Relaxed structures: F-43m InSb(110) on I4/mmm Rb2CaH4(001)

2 cells of InSb(110) on 3 of Rb2CaH4(001), with [1-10] along [010]; the film is strained by +2.5% and −3.4% in the plane and −0.2% along its normal. The learned potential PET-MAD placed the film on the substrate, for up to three pairs of terminations. DFT then relaxed up to 6 Å on each side of the interface, with the rest of the substrate held and the rest of the film rigid, and the same atoms of each slab alone.

The interface (9 Ca, 36 H, 20 In, 18 Rb and 20 Sb atoms), relaxed in r2SCAN+rVV10:
103
Lattice="4.459 0 0 0 13.3771 0 0 0 57.6" pbc="T T F"
H 0 4.451 6.848
H 0 8.91 6.848
H 0 13.369 6.848
Rb 2.23 2.224 6.945
Rb 2.23 6.683 6.945
Rb 2.23 11.142 6.945
Ca 4.458 0.001 9.141
Ca 4.458 4.46 9.141
Ca 4.458 8.919 9.141
H 2.227 0.002 9.158
H 0.004 2.231 9.161
H 2.227 4.461 9.158
H 0.004 6.69 9.161
H 2.227 8.92 9.158
H 0.004 11.149 9.161
Rb 2.229 2.229 11.315
Rb 2.229 6.689 11.315
Rb 2.229 11.148 11.315
H 0 0 11.438
H 0 4.459 11.438
H 0 8.918 11.438
H 2.229 2.229 14.191
H 2.229 6.689 14.191
H 2.229 11.148 14.191
Rb 0 0 14.314
Rb 0 4.459 14.314
Rb 0 8.918 14.314
H 2.229 0 16.492
H 0 2.229 16.492
Ca 2.229 2.229 16.492
H 2.229 4.459 16.492
H 0 6.689 16.492
Ca 2.229 6.689 16.492
H 2.229 8.918 16.492
H 0 11.148 16.492
Ca 2.229 11.148 16.492
Rb 0 0 18.671
Rb 0 4.459 18.671
Rb 0 8.918 18.671
H 2.229 2.229 18.794
H 2.229 6.689 18.794
H 2.229 11.148 18.794
H 0 0 21.547
H 0 4.459 21.547
H 0 8.918 21.547
Rb 2.229 2.229 21.67
Rb 2.229 6.689 21.67
Rb 2.229 11.148 21.67
H 2.23 0.005 23.843
H 0.001 2.225 23.81
Ca 0.001 4.445 23.834
H 2.23 4.46 23.823
Ca 0 13.374 23.842
H 0.001 6.692 23.878
Ca 0 8.937 23.885
H 2.23 8.903 23.873
H 0.002 11.151 23.857
Rb 2.231 6.63 25.947
Rb 2.231 2.225 25.991
H 0 0.027 26.125
H 0.001 4.383 26.128
Rb 2.227 11.225 26.146
H 4.458 8.989 26.236
Sb 2.217 0.522 29.418
Sb 2.219 7.258 29.502
In 4.446 1.987 30.236
In 4.448 8.734 30.222
In 2.219 12.582 31.942
Sb 4.449 4.136 32.034
In 2.219 5.864 31.96
Sb 4.448 10.859 32.043
Sb 2.218 0.764 34.32
In 4.449 2.47 34.319
Sb 2.218 7.452 34.32
In 4.449 9.159 34.319
Sb 4.448 4.108 36.623
In 2.219 5.815 36.623
Sb 4.448 10.796 36.623
In 2.219 12.503 36.623
Sb 2.218 0.764 38.926
In 4.449 2.47 38.926
Sb 2.218 7.452 38.926
In 4.449 9.159 38.926
Sb 4.448 4.108 41.23
In 2.219 5.815 41.229
Sb 4.448 10.796 41.23
In 2.219 12.503 41.229
Sb 2.218 0.764 43.533
In 4.449 2.47 43.533
Sb 2.218 7.452 43.533
In 4.449 9.159 43.533
Sb 4.448 4.108 45.836
In 2.219 5.815 45.836
Sb 4.448 10.796 45.836
In 2.219 12.503 45.836
Sb 2.223 0.812 48.105
Sb 2.223 7.501 48.105
In 4.454 2.528 48.202
In 4.454 9.217 48.202
In 2.216 5.334 49.852
In 2.216 12.022 49.852
Sb 4.445 3.909 50.698
Sb 4.445 10.598 50.698

The strained slab of F-43m InSb(110) alone (20 In and 20 Sb atoms), relaxed in r2SCAN+rVV10:
40
Lattice="4.459 0 0 0 13.3771 0 0 0 34.56" pbc="T T F"
Sb 2.213 0.559 6.642
Sb 2.213 7.246 6.641
In 4.442 1.989 7.498
In 4.442 8.677 7.498
In 2.216 5.881 9.137
In 2.216 12.569 9.137
Sb 4.446 4.159 9.256
Sb 4.446 10.846 9.255
Sb 2.215 0.758 11.521
In 4.446 2.464 11.521
Sb 2.215 7.446 11.521
In 4.446 9.153 11.521
Sb 4.444 4.102 13.825
In 2.216 5.809 13.824
Sb 4.444 10.791 13.825
In 2.216 12.497 13.824
Sb 2.215 0.758 16.128
In 4.446 2.464 16.128
Sb 2.215 7.446 16.128
In 4.446 9.153 16.128
Sb 4.444 4.102 18.431
In 2.216 5.809 18.431
Sb 4.444 10.791 18.431
In 2.216 12.497 18.431
Sb 2.215 0.758 20.735
In 4.446 2.464 20.734
Sb 2.215 7.446 20.735
In 4.446 9.153 20.734
Sb 4.444 4.102 23.038
In 2.216 5.809 23.038
Sb 4.444 10.791 23.038
In 2.216 12.497 23.038
Sb 2.22 0.806 25.307
Sb 2.22 7.495 25.307
In 4.451 2.522 25.404
In 4.451 9.211 25.404
In 2.213 5.328 27.054
In 2.213 12.016 27.054
Sb 4.442 3.904 27.9
Sb 4.442 10.592 27.9
